Relaxed point defects in Cd4SeS3 (Pmn21)

Each is one defect in a periodic cell, named by the atoms that it adds and removes. Nearby atoms may have rearranged, and its site needn't be the most stable one. Unless it was free, the lattice is the bulk crystal's, which may come from another functional.

One interstitial Fe atom (Cd32FeS24Se8, net moment 2.5 μB), relaxed in r2SCAN+rVV10 with the lattice free:
65
Lattice="8.3525 7.2583 -6.8647 16.7049 14.536 0.0208 0 -14.5165 13.7294" pbc="T T T"
Fe 20.883 17.865 -5.954
Cd 8.361 5.969 -3.559
Cd 14.575 9.736 -3.577
Cd 16.744 13.264 -3.569
Cd 22.87 17.023 -3.472
S 12.531 8.433 -2.831
S 10.445 4.812 -2.68
S 14.626 12.127 -2.727
S 18.802 12.086 -2.677
S 6.271 4.87 -2.632
S 20.883 15.736 -2.582
Cd 12.531 8.361 -0.338
Cd 14.749 12.171 -0.22
Cd 4.178 1.292 -0.063
Cd 10.398 4.766 -0.142
Cd 6.329 4.856 -0.094
Cd 18.729 12.072 -0.139
Cd 8.334 1.209 -0.034
Cd 16.716 8.446 -0.024
Se 20.883 13.308 0.735
S 10.439 2.396 0.761
S 6.276 2.466 0.752
S 8.399 6.044 0.76
Se 12.531 6.021 0.784
S 18.77 9.704 0.776
S 14.662 9.811 0.833
S 16.733 13.337 0.783
Cd 4.178 -1.273 3.343
Cd 8.348 -1.29 3.306
Cd 10.482 2.451 3.303
Cd 14.58 2.451 3.303
Cd 16.671 6.005 3.296
Cd 18.834 9.712 3.32
Cd 22.933 9.712 3.32
Cd 12.531 6.09 3.451
S 18.788 4.869 4.137
S 6.264 -2.446 4.185
S 10.438 -2.388 4.233
Se 8.336 1.204 4.205
S 12.531 1.266 4.208
S 14.613 4.828 4.187
Se 16.68 8.481 4.206
S 20.883 8.508 4.221
Cd 18.666 4.912 6.644
Cd 4.178 -5.991 6.737
Cd 6.311 -2.492 6.723
Cd 14.686 4.814 6.726
Cd 8.376 -6.049 6.831
Cd 10.38 -2.403 6.771
Cd 16.698 1.188 6.841
Cd 12.531 1.345 6.751
S 6.27 -4.863 7.626
S 10.434 -4.792 7.617
S 8.31 -1.214 7.625
Se 12.531 -1.147 7.628
S 14.644 2.446 7.641
S 16.681 6.079 7.648
S 18.753 2.553 7.698
Se 20.883 6.013 7.711
Cd 10.486 -4.781 10.153
Cd 12.531 -1.147 10.268
Cd 18.897 2.507 10.258
Cd 4.178 -8.418 10.366
Se 8.374 -6.054 11.07
Se 16.735 1.222 11.07
